Relaxed crystal structures

AgSbS2 (R3), relaxed in r2SCAN+rVV10:
{"group": "R3", "cell": {"a": 6.962, "c": 22.273}, "sites": [["Ag", "9b", 0.3647, 0.1775, 0.1667], ["Sb", "3a", 0, 0, 0.0009], ["Sb", "3a", 0, 0, 0.3205], ["Sb", "3a", 0, 0, 0.6767], ["S", "9b", 0.3502, 0.0354, 0.0694], ["S", "9b", 0.6583, 0.9629, 0.9294]]}

Li3Ag3Sb2S6 (P1), relaxed in r2SCAN+rVV10:
{"group": "P1", "cell": {"a": 6.863, "b": 6.885, "c": 8.47, "alpha": 65.46, "beta": 113.91, "gamma": 75.94}, "sites": [["Ag", "1a", 0.6852, 0.535, 0.93], ["Ag", "1a", 0.4978, 0.3616, 0.4224], ["Ag", "1a", 0.2937, 0.3647, 1.0434], ["Li", "1a", 0.6994, 0.76, 0.5609], ["Li", "1a", 0.8504, 0.5688, 0.335], ["Li", "1a", 0.4721, 0.2003, 0.8293], ["Sb", "1a", 0.0681, 0.9931, -0.0012], ["Sb", "1a", 0.0728, 0.9609, 0.5101], ["S", "1a", 0.0811, 0.3129, 0.2717], ["S", "1a", 0.7335, 0.9619, 0.769], ["S", "1a", 0.7224, -0.0252, 0.2516], ["S", "1a", 1.0529, 0.3449, 0.7351], ["S", "1a", 0.4079, 0.623, 0.5844], ["S", "1a", 0.4254, 0.6649, 0.0852]]}

AgSbS2 (C2/c), relaxed in r2SCAN+rVV10:
{"group": "C2/c", "cell": {"a": 12.331, "b": 4.363, "c": 6.806, "beta": 95.1}, "sites": [["Ag", "4c", 0.25, 0.25, 0], ["Sb", "4e", 0, 0.2077, 0.25], ["S", "8f", 0.1278, 0.8487, 0.1053]]}

Ag2SbAsS4 (P1), relaxed in r2SCAN+rVV10:
{"group": "P1", "cell": {"a": 4.256, "b": 6.663, "c": 6.435, "alpha": 84.18, "beta": 104.63, "gamma": 100.72}, "sites": [["Ag", "1a", 0, 0, 0], ["Ag", "1a", 0.4853, 0.4965, -0.0235], ["As", "1a", 0.3152, 0.244, 0.4908], ["Sb", "1a", 0.7278, 0.7656, 0.4883], ["S", "1a", 0.5162, 0.1151, 0.2426], ["S", "1a", 0.4857, 0.8679, 0.7645], ["S", "1a", 0.2235, 0.5509, 0.2726], ["S", "1a", 0.7804, 0.4041, 0.7136]]}

AgSbS2 (P2/c), relaxed in r2SCAN+rVV10:
{"group": "P2/c", "cell": {"a": 6.978, "b": 4.185, "c": 6.736, "beta": 95.85}, "sites": [["Ag", "2d", 0.5, 0, 0], ["Sb", "2e", 0, 0.2025, 0.25], ["S", "4g", 0.2183, 0.778, 0.1187]]}

AgSbSeS (P-1), relaxed in r2SCAN+rVV10:
{"group": "P-1", "cell": {"a": 4.42, "b": 6.946, "c": 6.587, "alpha": 81.71, "beta": 106.14, "gamma": 100.46}, "sites": [["Ag", "1a", 0, 0, 0], ["Ag", "1e", 0.5, 0.5, 0], ["Sb", "2i", 0.2835, 0.2254, 0.507], ["S", "2i", 0.4973, 0.1241, 0.235], ["Se", "2i", 0.198, 0.584, 0.2606]]}

Ag3Au3Sb2S6 (P1), relaxed in r2SCAN+rVV10:
{"group": "P1", "cell": {"a": 6.877, "b": 6.925, "c": 9.246, "alpha": 64.04, "beta": 114.89, "gamma": 76.98}, "sites": [["Ag", "1a", 0.6706, 0.537, 0.9212], ["Ag", "1a", 0.4782, 0.325, 0.4284], ["Ag", "1a", 0.1666, 0.4964, 0.9301], ["Au", "1a", 0.4965, 0.8668, 0.4157], ["Au", "1a", 0.8409, 0.6835, 0.2638], ["Au", "1a", 0.3434, 0.1493, 0.7719], ["Sb", "1a", 0.0085, -0.0027, 0.0228], ["Sb", "1a", 0.0092, 0.0127, 0.5196], ["S", "1a", 0.0037, 0.3532, 0.2628], ["S", "1a", 0.677, 0.9871, 0.7722], ["S", "1a", 0.6654, 0.0215, 0.2535], ["S", "1a", 1.0013, 0.3351, 0.7553], ["S", "1a", 0.3497, 0.6794, 0.5901], ["S", "1a", 0.3445, 0.6561, 0.1032]]}
